Relaxed structures from a DFT study of N2 adsorbed on α-cristobalite SiO2(101) with 4.9 single silanols per nm²

They can include metastable forms and reference structures, such as a clean host or a free molecule. Learned potentials proposed many of the starting structures, and made any amorphous part.

A slab (H16N2O64Si32), relaxed in r2SCAN+rVV10 with the first 40 atoms held:
114
Lattice="12.8567 0 0 -2.0524 12.6918 0 0 0 25" pbc="T T F"
H 7.08 2.814 5
H 3.353 5.987 5
H -0.375 9.16 5
H 8.755 12.333 5
H 1.73 0.184 5.474
H 10.859 3.357 5.474
H 7.132 6.53 5.474
H 3.405 9.703 5.474
O 5.86 1.102 6.332
O 2.133 4.275 6.332
O 11.262 7.448 6.332
O 7.535 10.621 6.332
Si 6.589 2.542 6.355
Si 2.862 5.715 6.355
Si -0.866 8.888 6.355
Si 8.264 12.061 6.355
Si 2.254 0.294 6.843
O 9.267 0.518 6.773
Si 11.383 3.467 6.843
O 5.539 3.691 6.773
Si 7.656 6.64 6.843
O 1.812 6.864 6.773
Si 3.929 9.813 6.843
O 10.941 10.037 6.773
O 0 2.816 6.898
O 9.129 5.989 6.898
O 5.402 9.162 6.898
O 1.675 12.335 6.898
Si 5.232 0.017 7.345
O 2.383 1.84 7.29
Si 1.505 3.19 7.345
O 11.512 5.013 7.29
Si 10.634 6.363 7.345
O 7.785 8.186 7.29
Si 6.907 9.536 7.345
O 4.058 11.358 7.29
O 7.806 2.577 7.414
O 4.078 5.75 7.414
O 0.351 8.923 7.414
O 9.48 12.096 7.414
Si 9.105 1.718 7.854
O 10.407 2.675 7.864
Si 5.378 4.892 7.854
O 6.68 5.848 7.863
Si 1.652 8.066 7.851
O 2.953 9.022 7.863
Si 10.78 11.237 7.852
O -0.776 12.194 7.863
O 5.254 0.664 8.821
O 1.502 3.827 8.829
O 10.649 7.007 8.822
O 6.926 10.181 8.822
O 10.593 10.646 9.344
O 8.913 1.141 9.351
O 5.19 4.325 9.356
O 1.47 7.495 9.352
O 9.182 5.356 10.244
O 5.459 8.53 10.239
O 1.712 11.718 10.229
Si 4.567 0.432 10.256
O 0.037 2.207 10.287
Si 0.836 3.614 10.281
Si 9.966 6.773 10.259
Si 6.246 9.946 10.26
O 3.56 1.651 10.579
O -0.155 4.844 10.621
O 8.95 7.986 10.582
O 5.229 11.158 10.584
Si 9.378 1.357 10.89
Si 5.657 4.542 10.893
Si 1.938 7.733 10.884
Si 11.056 10.876 10.879
O 10.844 0.742 11.149
O -0.329 10.272 11.148
O 7.126 3.935 11.152
O 3.401 7.116 11.163
O 2.062 9.303 11.237
O -1.683 12.448 11.218
O 9.496 2.925 11.252
O 5.771 6.109 11.266
O 5.72 0.443 11.391
Si 12.39 1.126 11.396
O 2.011 3.632 11.395
Si 8.676 4.307 11.381
O 11.121 6.804 11.39
Si 4.951 7.493 11.385
O 7.403 9.969 11.392
Si 1.215 10.67 11.37
Si 3.33 2.76 11.737
Si 8.726 9.104 11.737
Si 4.994 12.273 11.739
O 8.313 0.581 11.832
O 4.599 3.758 11.836
Si -0.398 5.977 11.757
O 0.874 6.973 11.838
O 9.998 10.098 11.826
O 8.916 4.984 12.844
O 5.189 8.186 12.841
O 1.452 11.352 12.832
O -0.251 1.735 12.884
O 4.64 11.539 13.15
H 0.661 1.767 13.202
O 2.988 2.03 13.152
H 9.811 4.907 13.2
O -0.752 5.314 13.198
H 6.092 8.132 13.184
O 8.377 8.375 13.151
H 2.36 11.311 13.164
H 3.358 1.154 13.305
H 8.782 7.519 13.327
H 5.025 10.671 13.311
H -0.084 4.78 13.635
N 2.26 5.145 14.22
N 3.281 5.535 14.232

A slab (H16N2O64Si32), relaxed in r2SCAN+rVV10 with the first 40 atoms held:
114
Lattice="12.8567 0 0 -2.0524 12.6918 0 0 0 25" pbc="T T F"
H 7.08 2.814 5
H 3.353 5.987 5
H -0.375 9.16 5
H 8.755 12.333 5
H 1.73 0.184 5.474
H 10.859 3.357 5.474
H 7.132 6.53 5.474
H 3.405 9.703 5.474
O 5.86 1.102 6.332
O 2.133 4.275 6.332
O 11.262 7.448 6.332
O 7.535 10.621 6.332
Si 6.589 2.542 6.355
Si 2.862 5.715 6.355
Si -0.866 8.888 6.355
Si 8.264 12.061 6.355
Si 2.254 0.294 6.843
O 9.267 0.518 6.773
Si 11.383 3.467 6.843
O 5.539 3.691 6.773
Si 7.656 6.64 6.843
O 1.812 6.864 6.773
Si 3.929 9.813 6.843
O 10.941 10.037 6.773
O 0 2.816 6.898
O 9.129 5.989 6.898
O 5.402 9.162 6.898
O 1.675 12.335 6.898
Si 5.232 0.017 7.345
O 2.383 1.84 7.29
Si 1.505 3.19 7.345
O 11.512 5.013 7.29
Si 10.634 6.363 7.345
O 7.785 8.186 7.29
Si 6.907 9.536 7.345
O 4.058 11.358 7.29
O 7.806 2.577 7.414
O 4.078 5.75 7.414
O 0.351 8.923 7.414
O 9.48 12.096 7.414
Si 9.107 1.72 7.851
O 10.408 2.676 7.863
Si 5.378 4.891 7.852
O 6.679 5.848 7.863
Si 1.65 8.064 7.854
O 2.952 9.021 7.863
Si 10.78 11.238 7.854
O -0.775 12.194 7.863
O 5.248 0.659 8.823
O 1.524 3.835 8.822
O 10.657 7.011 8.82
O 6.903 10.173 8.83
O 5.192 4.299 9.343
O 8.926 1.149 9.352
O 1.458 7.487 9.35
O 10.592 10.671 9.355
O 0.058 2.185 10.241
O 9.165 5.375 10.229
O 1.727 11.703 10.246
Si 4.564 0.427 10.26
Si 0.845 3.602 10.261
Si 9.97 6.78 10.256
O 5.438 8.555 10.292
Si 6.238 9.962 10.283
O 3.55 1.642 10.582
O -0.171 4.814 10.585
O 8.964 8 10.579
O 5.249 11.193 10.625
Si 9.395 1.389 10.884
Si 5.656 4.531 10.879
Si 1.924 7.703 10.889
Si 11.06 10.888 10.893
O 7.127 3.926 11.148
O 3.39 7.086 11.146
O 10.857 0.771 11.163
O 9.52 2.959 11.234
O 5.774 6.103 11.215
O 2.044 9.271 11.25
O -0.328 10.279 11.151
O -1.682 12.455 11.264
O 5.718 0.458 11.393
Si 12.407 1.147 11.386
O 2.002 3.624 11.393
Si 8.671 4.325 11.369
O 11.123 6.789 11.391
Si 4.935 7.471 11.397
O 7.415 9.98 11.396
Si 1.222 10.652 11.382
Si 3.326 2.76 11.737
Si -0.408 5.929 11.739
Si 8.733 9.108 11.738
O 8.33 0.633 11.838
O 4.598 3.754 11.827
O 0.859 6.929 11.832
O 10.002 10.106 11.836
Si 5.007 12.327 11.76
O -0.211 1.836 12.844
O 8.908 5.005 12.832
O 1.46 11.326 12.846
O 5.147 8.074 12.887
H 0.692 1.781 13.186
O 2.977 2.032 13.152
H 9.816 4.965 13.164
O -0.761 5.196 13.151
H 6.057 8.115 13.205
O 8.393 8.378 13.153
H 2.354 11.244 13.206
O 4.66 11.67 13.205
H 3.389 1.181 13.333
H -0.37 4.332 13.316
H 8.761 7.5 13.306
H 5.344 11.168 13.656
N 7.674 11.513 14.223
N 8.705 11.873 14.256

A slab (H16N2O64Si32), relaxed in r2SCAN+rVV10 with the first 40 atoms held:
114
Lattice="12.8567 0 0 -2.0524 12.6918 0 0 0 25" pbc="T T F"
H 7.08 2.814 5
H 3.353 5.987 5
H -0.375 9.16 5
H 8.755 12.333 5
H 1.73 0.184 5.474
H 10.859 3.357 5.474
H 7.132 6.53 5.474
H 3.405 9.703 5.474
O 5.86 1.102 6.332
O 2.133 4.275 6.332
O 11.262 7.448 6.332
O 7.535 10.621 6.332
Si 6.589 2.542 6.355
Si 2.862 5.715 6.355
Si -0.866 8.888 6.355
Si 8.264 12.061 6.355
Si 2.254 0.294 6.843
O 9.267 0.518 6.773
Si 11.383 3.467 6.843
O 5.539 3.691 6.773
Si 7.656 6.64 6.843
O 1.812 6.864 6.773
Si 3.929 9.813 6.843
O 10.941 10.037 6.773
O 0 2.816 6.898
O 9.129 5.989 6.898
O 5.402 9.162 6.898
O 1.675 12.335 6.898
Si 5.232 0.017 7.345
O 2.383 1.84 7.29
Si 1.505 3.19 7.345
O 11.512 5.013 7.29
Si 10.634 6.363 7.345
O 7.785 8.186 7.29
Si 6.907 9.536 7.345
O 4.058 11.358 7.29
O 7.806 2.577 7.414
O 4.078 5.75 7.414
O 0.351 8.923 7.414
O 9.48 12.096 7.414
Si 9.106 1.719 7.853
O 10.407 2.675 7.864
Si 5.379 4.893 7.851
O 6.68 5.849 7.863
Si 1.651 8.064 7.851
O 2.952 9.021 7.863
Si 10.78 11.237 7.853
O -0.775 12.194 7.863
O 5.228 0.655 8.829
O 1.521 3.834 8.822
O 10.653 7.009 8.822
O 6.93 10.185 8.82
O 1.465 7.472 9.343
O 8.918 1.151 9.355
O 5.199 4.322 9.352
O 10.588 10.66 9.35
O 0.052 2.187 10.248
O 9.188 5.361 10.243
O 5.439 8.55 10.229
Si 4.564 0.446 10.284
Si 0.838 3.604 10.26
Si 9.975 6.777 10.261
Si 6.244 9.955 10.255
O 1.711 11.732 10.294
O 3.577 1.678 10.626
O -0.176 4.819 10.582
O 8.959 7.989 10.585
O 5.237 11.175 10.578
Si 9.387 1.37 10.892
Si 5.669 4.564 10.883
Si 1.931 7.706 10.878
Si 11.055 10.877 10.888
O 10.856 0.761 11.149
O 3.402 7.101 11.147
O -0.337 10.26 11.146
O 7.131 3.945 11.162
O 5.795 6.135 11.231
O 2.048 9.278 11.213
O -1.681 12.446 11.247
O 9.502 2.937 11.262
O 5.742 0.464 11.396
Si 12.405 1.134 11.381
O 1.993 3.635 11.392
Si 8.681 4.32 11.386
O 11.133 6.801 11.392
Si 4.945 7.5 11.368
O 7.396 9.965 11.39
Si 1.208 10.646 11.397
Si -0.4 5.937 11.737
Si 8.722 9.105 11.739
Si 5.008 12.283 11.738
O 8.33 0.589 11.837
Si 3.333 2.813 11.761
O 4.605 3.81 11.839
O 0.872 6.931 11.827
O 9.989 10.105 11.832
O -0.216 1.805 12.847
O 8.919 5.007 12.845
O 5.183 8.179 12.831
O 1.419 11.246 12.889
H 0.676 1.723 13.209
O 2.986 2.158 13.207
H 9.822 4.954 13.187
O -0.75 5.21 13.152
H 6.092 8.138 13.162
O 8.369 8.374 13.151
H 2.329 11.291 13.207
O 4.667 11.553 13.153
H -0.333 4.362 13.337
H 8.762 7.511 13.319
H 5.038 10.678 13.307
H 3.67 1.661 13.662
N 5.983 1.978 14.228
N 7.007 2.358 14.232

A slab (H16N2O64Si32), relaxed in r2SCAN+rVV10 with the first 40 atoms held:
114
Lattice="12.8567 0 0 -2.0524 12.6918 0 0 0 25" pbc="T T F"
H 7.08 2.814 5
H 3.353 5.987 5
H -0.375 9.16 5
H 8.755 12.333 5
H 1.73 0.184 5.474
H 10.859 3.357 5.474
H 7.132 6.53 5.474
H 3.405 9.703 5.474
O 5.86 1.102 6.332
O 2.133 4.275 6.332
O 11.262 7.448 6.332
O 7.535 10.621 6.332
Si 6.589 2.542 6.355
Si 2.862 5.715 6.355
Si -0.866 8.888 6.355
Si 8.264 12.061 6.355
Si 2.254 0.294 6.843
O 9.267 0.518 6.773
Si 11.383 3.467 6.843
O 5.539 3.691 6.773
Si 7.656 6.64 6.843
O 1.812 6.864 6.773
Si 3.929 9.813 6.843
O 10.941 10.037 6.773
O 0 2.816 6.898
O 9.129 5.989 6.898
O 5.402 9.162 6.898
O 1.675 12.335 6.898
Si 5.232 0.017 7.345
O 2.383 1.84 7.29
Si 1.505 3.19 7.345
O 11.512 5.013 7.29
Si 10.634 6.363 7.345
O 7.785 8.186 7.29
Si 6.907 9.536 7.345
O 4.058 11.358 7.29
O 7.806 2.577 7.414
O 4.078 5.75 7.414
O 0.351 8.923 7.414
O 9.48 12.096 7.414
Si 9.106 1.72 7.852
O 10.408 2.676 7.863
Si 5.378 4.891 7.851
O 6.679 5.848 7.863
Si 1.651 8.064 7.853
O 2.952 9.02 7.863
Si 10.78 11.238 7.853
O -0.775 12.194 7.863
O 5.247 0.663 8.821
O 1.523 3.836 8.822
O 10.657 7.01 8.82
O 6.906 10.171 8.831
O 5.19 4.3 9.343
O 8.924 1.151 9.353
O 1.459 7.488 9.351
O 10.594 10.667 9.354
O 0.052 2.192 10.243
O 9.161 5.378 10.23
O 1.724 11.709 10.245
Si 4.562 0.433 10.258
Si 0.842 3.607 10.26
Si 9.967 6.783 10.254
O 5.432 8.557 10.287
Si 6.236 9.962 10.282
O 3.547 1.648 10.579
O -0.172 4.821 10.583
O 8.963 8.007 10.572
O 5.247 11.194 10.618
Si 9.389 1.389 10.887
Si 5.652 4.534 10.879
Si 1.92 7.708 10.889
Si 11.058 10.89 10.892
O 10.853 0.775 11.162
O 9.512 2.96 11.238
O 7.123 3.93 11.151
O 5.769 6.106 11.214
O 3.385 7.091 11.153
O 2.041 9.277 11.247
O -0.33 10.285 11.158
O -1.684 12.459 11.254
O 5.718 0.466 11.387
Si 12.403 1.149 11.384
O 1.998 3.629 11.393
Si 8.667 4.329 11.37
O 11.118 6.793 11.392
Si 4.931 7.475 11.394
O 7.406 9.974 11.404
Si 1.221 10.659 11.382
Si 3.321 2.763 11.735
Si -0.412 5.934 11.739
Si 8.732 9.11 11.737
O 8.324 0.63 11.839
O 4.593 3.758 11.827
O 0.853 6.937 11.833
O 9.997 10.113 11.837
Si 5.001 12.324 11.757
O -0.21 1.828 12.846
O 8.906 5.013 12.831
O 1.467 11.333 12.845
O 5.154 8.081 12.883
O 2.97 2.033 13.149
O -0.764 5.201 13.15
O 8.401 8.362 13.147
H 0.7 1.79 13.173
H 9.812 4.967 13.166
H 6.071 8.12 13.186
H 2.371 11.276 13.184
O 4.634 11.659 13.191
H 3.379 1.179 13.327
H -0.368 4.339 13.319
H 8.759 7.476 13.276
H 5.255 11.057 13.614
N 6.589 10.165 15.085
N 7.184 9.776 15.913
